Relaxed structures: K0.5Ag0.5TaO3/Sr0.5Pb0.5TiO3 on SrTiO3(001)

Each layer is strained to the substrate's lattice, and an alloy is one ordered cell. In a superlattice, the layers' middles were held while the interfaces relaxed.

A superlattice of the two layers (Ag6K5O72Pb6Sr7Ta11Ti13), relaxed in r2SCAN:
120
Lattice="5.524 0 0 0 5.524 0 0 -0.0014 47.5608" pbc="T T T"
Ti 2.762 2.746 0.083
O 4.227 4.039 0.09
Ta 0.012 5.517 0.055
Ag 0.018 2.757 1.936
O 0.079 0.125 2.009
O 2.635 2.686 1.995
K 2.787 5.498 1.963
O 4.279 4.009 3.825
O 4.01 1.242 3.989
Ta 2.767 2.762 3.979
O 1.515 4.276 3.991
Ta 0.002 5.522 4.019
O 1.25 1.509 4.162
K 2.74 0.021 5.992
O 2.903 2.847 5.99
Ag 5.506 2.77 5.986
O 5.435 5.38 5.994
O 1.26 1.502 7.811
Ta 0 0 7.987
O 4.018 1.256 7.987
Ta 2.762 2.762 7.987
O 1.506 4.268 7.987
O 4.264 4.022 8.164
O 0.089 0.143 9.984
Ag 0.015 2.747 9.984
O 2.619 2.673 9.984
K 2.783 5.503 9.984
O 4.264 4.022 11.804
Ta 0 0 11.981
O 4.018 1.256 11.981
Ta 2.762 2.762 11.981
O 1.506 4.268 11.981
O 1.26 1.502 12.157
K 2.741 0.021 13.978
Ag 5.509 2.777 13.978
O 2.905 2.851 13.978
O 5.435 5.381 13.978
O 1.262 1.5 15.789
O 4.021 1.259 15.977
Ta 2.763 2.759 15.977
O 1.502 4.265 15.977
Ta 0.003 5.523 15.977
O 4.261 4.025 16.155
O 0.095 0.159 17.976
Ag 0.032 2.73 17.967
O 2.602 2.667 17.976
K 2.792 5.494 17.96
O 4.353 3.932 19.754
O 3.939 1.15 20.029
Ta 2.774 2.758 19.984
O 1.612 4.347 20.03
Ta 0.004 5.512 19.984
O 1.239 1.523 20.18
O 2.915 2.868 21.935
O 5.417 5.371 21.935
Sr 2.745 0.018 22.099
Ag 5.517 2.77 22.142
O 1.344 1.417 23.805
Ti 5.513 0 23.945
Ti 2.763 2.774 23.945
O 4.067 1.318 23.958
O 1.444 4.219 23.956
O 4.14 4.145 24.068
Sr 2.759 0.003 25.913
O 0.066 0.069 25.895
O 2.691 2.697 25.895
Pb 0.001 2.761 25.863
O 4.058 4.228 27.812
Ti 0.004 0.005 27.871
O 1.474 1.289 27.929
O 4.202 1.438 27.865
Ti 2.756 2.756 27.871
O 1.324 4.084 27.867
O 2.785 2.782 29.837
Pb 5.518 2.767 29.83
Sr 2.766 5.519 29.838
O 5.502 5.503 29.837
Ti 0 -0.001 31.809
O 4.035 1.272 31.811
O 1.302 1.459 31.808
Ti 2.762 2.761 31.809
O 4.222 4.064 31.811
O 1.489 4.251 31.808
O 0.002 -0.001 33.778
Sr 2.762 -0.001 33.778
Pb 0 2.761 33.778
O 2.759 2.761 33.778
Ti 0 -0.001 35.747
O 1.489 1.272 35.749
O 4.222 1.459 35.745
Ti 2.762 2.761 35.747
O 1.302 4.063 35.749
O 4.035 4.251 35.746
Sr 2.762 -0.001 37.716
O 5.522 -0.001 37.716
Pb 0 2.761 37.716
O 2.765 2.761 37.716
Ti 0.006 0 39.667
O 4.037 1.271 39.685
O 1.297 1.46 39.657
Ti 2.762 2.757 39.702
O 4.222 4.068 39.71
O 1.486 4.254 39.681
Sr 2.761 0.001 41.648
O 2.725 2.728 41.641
Pb 0.005 2.757 41.636
O 0.039 0.033 41.652
O 4.059 4.232 43.546
O 4.203 1.434 43.611
O 1.323 4.088 43.618
Ti 5.521 5.518 43.583
O 1.465 1.292 43.684
Ti 2.765 2.763 43.661
Pb 5.513 2.763 45.541
O 2.84 2.823 45.571
Sr 2.767 5.52 45.559
O 5.454 5.45 45.589
O 1.356 1.422 47.404
O 4.062 1.294 47.493
O 1.483 4.203 47.487
